Relaxed structures from a DFT study of TiF adsorbed on N/Ti-terminated TiN(100)

They can include metastable forms and reference structures, such as a clean host or a free molecule. Learned potentials proposed many of the starting structures, and made any amorphous part.

A slab (FN48Ti49), relaxed in rev-vdW-DF2 with the first 48 atoms held:
98
Lattice="10.7848 0 0 -4.148 9.9552 0 0 0 22.5" pbc="T T F"
N 0.01 0 6
Ti 2.084 0.415 6
N 4.158 0.83 6
Ti 6.232 1.244 6
N 8.306 1.659 6
Ti -0.405 2.074 6
N 1.669 2.489 6
Ti 3.743 2.904 6
N 5.817 3.318 6
Ti 7.891 3.733 6
N -0.82 4.148 6
Ti 1.254 4.563 6
N 3.328 4.978 6
Ti 5.402 5.392 6
N 7.476 5.807 6
Ti -1.234 6.222 6
N 0.84 6.637 6
Ti 2.914 7.052 6
N 4.988 7.466 6
Ti 7.062 7.881 6
N -1.649 8.296 6
Ti 0.425 8.711 6
N 2.499 9.126 6
Ti 4.573 9.54 6
Ti 0.01 0 8.115
N 2.084 0.415 8.115
Ti 4.158 0.83 8.115
N 6.232 1.244 8.115
Ti 8.306 1.659 8.115
N -0.405 2.074 8.115
Ti 1.669 2.489 8.115
N 3.743 2.904 8.115
Ti 5.817 3.318 8.115
N 7.891 3.733 8.115
Ti -0.82 4.148 8.115
N 1.254 4.563 8.115
Ti 3.328 4.978 8.115
N 5.402 5.392 8.115
Ti 7.476 5.807 8.115
N -1.234 6.222 8.115
Ti 0.84 6.637 8.115
N 2.914 7.052 8.115
Ti 4.988 7.466 8.115
N 7.062 7.881 8.115
Ti -1.649 8.296 8.115
N 0.425 8.711 8.115
Ti 2.499 9.126 8.115
N 4.573 9.54 8.115
Ti 2.074 0.4 10.223
N 4.152 0.834 10.24
Ti 6.225 1.264 10.214
N 8.306 1.659 10.234
Ti -0.398 2.054 10.214
N 1.675 2.485 10.24
Ti 3.753 2.918 10.223
Ti 7.889 3.728 10.201
N -0.804 4.138 10.232
Ti 1.276 4.564 10.214
N 7.484 5.802 10.217
Ti -1.23 6.226 10.201
N 0.84 6.637 10.234
Ti 2.91 7.048 10.201
N 4.98 7.471 10.217
Ti 0.404 8.71 10.214
N 2.483 9.136 10.232
Ti 4.575 9.546 10.201
N 5.821 3.331 10.259
N 3.338 4.986 10.259
Ti 5.416 5.412 10.307
Ti 7.048 7.861 10.307
N -1.659 8.287 10.259
N -4.142 9.943 10.259
Ti 4.14 0.842 12.232
Ti 8.306 1.659 12.225
Ti 1.687 2.477 12.232
Ti -0.754 4.104 12.223
Ti 7.67 5.678 12.233
Ti 0.84 6.637 12.225
Ti 4.794 7.595 12.233
Ti 2.433 9.169 12.223
Ti 0.009 0.037 12.262
Ti 5.818 3.281 12.262
Ti 3.294 4.964 12.262
Ti -1.615 8.309 12.262
N 2.075 0.401 12.398
N 6.221 1.261 12.383
N -0.393 2.058 12.383
N 3.752 2.917 12.398
N 7.931 3.697 12.372
N 1.274 4.559 12.383
N -1.185 6.199 12.372
N 2.865 7.075 12.372
N 0.405 8.715 12.383
N 4.533 9.577 12.372
N 5.446 5.457 12.551
N 7.018 7.816 12.551
Ti 6.233 6.638 14.04
F 6.237 6.639 15.864

A slab (FN48Ti49, net moment 1.5 μB), relaxed in rev-vdW-DF2 with the first 48 atoms held:
98
Lattice="10.7848 0 0 -4.148 9.9552 0 0 0 22.5" pbc="T T F"
N 0.01 0 6
Ti 2.084 0.415 6
N 4.158 0.83 6
Ti 6.232 1.244 6
N 8.306 1.659 6
Ti -0.405 2.074 6
N 1.669 2.489 6
Ti 3.743 2.904 6
N 5.817 3.318 6
Ti 7.891 3.733 6
N -0.82 4.148 6
Ti 1.254 4.563 6
N 3.328 4.978 6
Ti 5.402 5.392 6
N 7.476 5.807 6
Ti -1.234 6.222 6
N 0.84 6.637 6
Ti 2.914 7.052 6
N 4.988 7.466 6
Ti 7.062 7.881 6
N -1.649 8.296 6
Ti 0.425 8.711 6
N 2.499 9.126 6
Ti 4.573 9.54 6
Ti 0.01 0 8.115
N 2.084 0.415 8.115
Ti 4.158 0.83 8.115
N 6.232 1.244 8.115
Ti 8.306 1.659 8.115
N -0.405 2.074 8.115
Ti 1.669 2.489 8.115
N 3.743 2.904 8.115
Ti 5.817 3.318 8.115
N 7.891 3.733 8.115
Ti -0.82 4.148 8.115
N 1.254 4.563 8.115
Ti 3.328 4.978 8.115
N 5.402 5.392 8.115
Ti 7.476 5.807 8.115
N -1.234 6.222 8.115
Ti 0.84 6.637 8.115
N 2.914 7.052 8.115
Ti 4.988 7.466 8.115
N 7.062 7.881 8.115
Ti -1.649 8.296 8.115
N 0.425 8.711 8.115
Ti 2.499 9.126 8.115
N 4.573 9.54 8.115
N 0.009 0 10.24
Ti 2.084 0.421 10.218
N 4.159 0.831 10.242
Ti 6.231 1.245 10.215
N 8.306 1.658 10.24
Ti -0.397 2.085 10.226
Ti 3.73 2.912 10.23
N 5.816 3.317 10.242
Ti 7.897 3.735 10.218
Ti 5.397 5.39 10.218
N 7.477 5.809 10.242
Ti -1.221 6.213 10.23
Ti 2.906 7.04 10.226
N 4.987 7.467 10.24
Ti 7.063 7.88 10.215
N -1.65 8.295 10.242
Ti 0.425 8.705 10.218
N 2.5 9.126 10.24
Ti 4.573 9.54 10.212
N 1.67 2.49 10.252
N -0.819 4.149 10.253
Ti 1.254 4.563 10.311
N 3.328 4.976 10.252
N 0.839 6.636 10.253
Ti 4.171 0.829 12.235
Ti 8.306 1.646 12.234
Ti 5.823 3.307 12.235
Ti 7.471 5.818 12.235
Ti 4.988 7.479 12.234
Ti -1.662 8.296 12.235
Ti 2.51 9.131 12.234
Ti 6.635 9.95 12.234
Ti 1.682 2.426 12.292
Ti -0.882 4.135 12.292
Ti 3.391 4.99 12.292
Ti 0.827 6.699 12.292
N 2.084 0.409 12.388
N 6.233 1.244 12.379
N -0.42 2.051 12.37
N 3.765 2.889 12.372
N 7.886 3.731 12.388
N 1.254 4.562 12.355
N 5.408 5.394 12.388
N -1.257 6.237 12.372
N 2.929 7.074 12.37
N 7.061 7.882 12.379
N 0.425 8.716 12.388
N 4.573 9.54 12.382
Ti 1.254 4.563 14.324
F 1.255 4.558 16.153

A slab (FN48Ti49, net moment 1 μB), relaxed in rev-vdW-DF2 with the first 48 atoms held:
98
Lattice="10.7848 0 0 -4.148 9.9552 0 0 0 22.5" pbc="T T F"
N 0.01 0 6
Ti 2.084 0.415 6
N 4.158 0.83 6
Ti 6.232 1.244 6
N 8.306 1.659 6
Ti -0.405 2.074 6
N 1.669 2.489 6
Ti 3.743 2.904 6
N 5.817 3.318 6
Ti 7.891 3.733 6
N -0.82 4.148 6
Ti 1.254 4.563 6
N 3.328 4.978 6
Ti 5.402 5.392 6
N 7.476 5.807 6
Ti -1.234 6.222 6
N 0.84 6.637 6
Ti 2.914 7.052 6
N 4.988 7.466 6
Ti 7.062 7.881 6
N -1.649 8.296 6
Ti 0.425 8.711 6
N 2.499 9.126 6
Ti 4.573 9.54 6
Ti 0.01 0 8.115
N 2.084 0.415 8.115
Ti 4.158 0.83 8.115
N 6.232 1.244 8.115
Ti 8.306 1.659 8.115
N -0.405 2.074 8.115
Ti 1.669 2.489 8.115
N 3.743 2.904 8.115
Ti 5.817 3.318 8.115
N 7.891 3.733 8.115
Ti -0.82 4.148 8.115
N 1.254 4.563 8.115
Ti 3.328 4.978 8.115
N 5.402 5.392 8.115
Ti 7.476 5.807 8.115
N -1.234 6.222 8.115
Ti 0.84 6.637 8.115
N 2.914 7.052 8.115
Ti 4.988 7.466 8.115
N 7.062 7.881 8.115
Ti -1.649 8.296 8.115
N 0.425 8.711 8.115
Ti 2.499 9.126 8.115
N 4.573 9.54 8.115
Ti 2.063 0.427 10.231
N 4.156 0.829 10.243
Ti 6.241 1.249 10.219
Ti 3.735 2.902 10.22
N 5.817 3.32 10.24
Ti 7.907 3.718 10.226
Ti 1.246 4.551 10.225
N 3.329 4.979 10.238
Ti 5.404 5.389 10.21
N 7.475 5.809 10.24
Ti -1.233 6.214 10.215
N 0.84 6.639 10.238
Ti 2.913 7.053 10.21
N 4.987 7.467 10.239
Ti 7.06 7.902 10.226
N -1.649 8.299 10.241
Ti 0.422 8.713 10.212
N 2.5 9.127 10.24
Ti 4.585 9.558 10.226
N 8.307 1.66 10.253
Ti -0.403 2.068 10.322
N 1.668 2.489 10.252
N -0.821 4.145 10.251
N -4.136 9.954 10.25
Ti 4.167 0.818 12.233
Ti 5.81 3.334 12.232
Ti 3.331 4.996 12.23
Ti 7.458 5.814 12.229
Ti 0.854 6.646 12.231
Ti 4.972 7.458 12.229
Ti -1.631 8.292 12.23
Ti 2.494 9.111 12.231
Ti 8.224 1.648 12.303
Ti 1.749 2.515 12.303
Ti -0.84 4.239 12.287
Ti 6.665 9.864 12.326
N 2.107 0.404 12.359
N 6.223 1.244 12.394
N -0.405 2.083 12.373
N 3.752 2.91 12.393
N 7.87 3.75 12.37
N 1.268 4.588 12.372
N 5.399 5.394 12.379
N -1.234 6.232 12.388
N 2.913 7.054 12.383
N 7.065 7.856 12.373
N 0.427 8.713 12.38
N 4.556 9.52 12.359
Ti -0.366 1.933 14.228
F -0.013 0.099 14.55

A slab (FN48Ti49, net moment 1.5 μB), relaxed in rev-vdW-DF2 with the first 48 atoms held:
98
Lattice="10.7848 0 0 -4.148 9.9552 0 0 0 22.5" pbc="T T F"
N 0.01 0 6
Ti 2.084 0.415 6
N 4.158 0.83 6
Ti 6.232 1.244 6
N 8.306 1.659 6
Ti -0.405 2.074 6
N 1.669 2.489 6
Ti 3.743 2.904 6
N 5.817 3.318 6
Ti 7.891 3.733 6
N -0.82 4.148 6
Ti 1.254 4.563 6
N 3.328 4.978 6
Ti 5.402 5.392 6
N 7.476 5.807 6
Ti -1.234 6.222 6
N 0.84 6.637 6
Ti 2.914 7.052 6
N 4.988 7.466 6
Ti 7.062 7.881 6
N -1.649 8.296 6
Ti 0.425 8.711 6
N 2.499 9.126 6
Ti 4.573 9.54 6
Ti 0.01 0 8.115
N 2.084 0.415 8.115
Ti 4.158 0.83 8.115
N 6.232 1.244 8.115
Ti 8.306 1.659 8.115
N -0.405 2.074 8.115
Ti 1.669 2.489 8.115
N 3.743 2.904 8.115
Ti 5.817 3.318 8.115
N 7.891 3.733 8.115
Ti -0.82 4.148 8.115
N 1.254 4.563 8.115
Ti 3.328 4.978 8.115
N 5.402 5.392 8.115
Ti 7.476 5.807 8.115
N -1.234 6.222 8.115
Ti 0.84 6.637 8.115
N 2.914 7.052 8.115
Ti 4.988 7.466 8.115
N 7.062 7.881 8.115
Ti -1.649 8.296 8.115
N 0.425 8.711 8.115
Ti 2.499 9.126 8.115
N 4.573 9.54 8.115
Ti 2.09 0.417 10.218
Ti -0.41 2.072 10.218
N 1.67 2.49 10.242
Ti 3.756 2.895 10.23
Ti 7.883 3.722 10.225
N -0.82 4.149 10.24
Ti 1.256 4.562 10.215
N 3.327 4.976 10.242
Ti 5.402 5.386 10.218
N 7.477 5.807 10.24
Ti -1.234 6.222 10.212
N 0.839 6.637 10.24
Ti 2.914 7.058 10.218
N 4.989 7.468 10.242
Ti 7.06 7.882 10.215
N -1.649 8.295 10.24
Ti 0.432 8.722 10.225
Ti 4.559 9.549 10.23
N -4.139 9.954 10.242
N 4.159 0.831 10.253
Ti 6.232 1.244 10.31
N 8.306 1.658 10.253
N 5.816 3.317 10.253
N 2.5 9.127 10.253
Ti 1.664 2.5 12.235
Ti -0.819 4.161 12.234
Ti 3.316 4.978 12.235
Ti 7.488 5.813 12.234
Ti 0.828 6.631 12.234
Ti 5 7.466 12.235
Ti -1.65 8.283 12.234
Ti -4.132 9.944 12.235
Ti 4.096 0.817 12.292
Ti 8.368 1.672 12.292
Ti 5.805 3.381 12.292
Ti 2.511 9.063 12.292
N 2.079 0.413 12.388
N 6.232 1.244 12.356
N -0.4 2.076 12.388
N 3.721 2.918 12.371
N 7.906 3.756 12.37
N 1.253 4.564 12.379
N 5.402 5.398 12.388
N -1.234 6.222 12.382
N 2.914 7.046 12.388
N 7.063 7.88 12.379
N 0.41 8.688 12.37
N 4.595 9.525 12.371
Ti 6.232 1.245 14.325
F 6.229 1.245 16.154
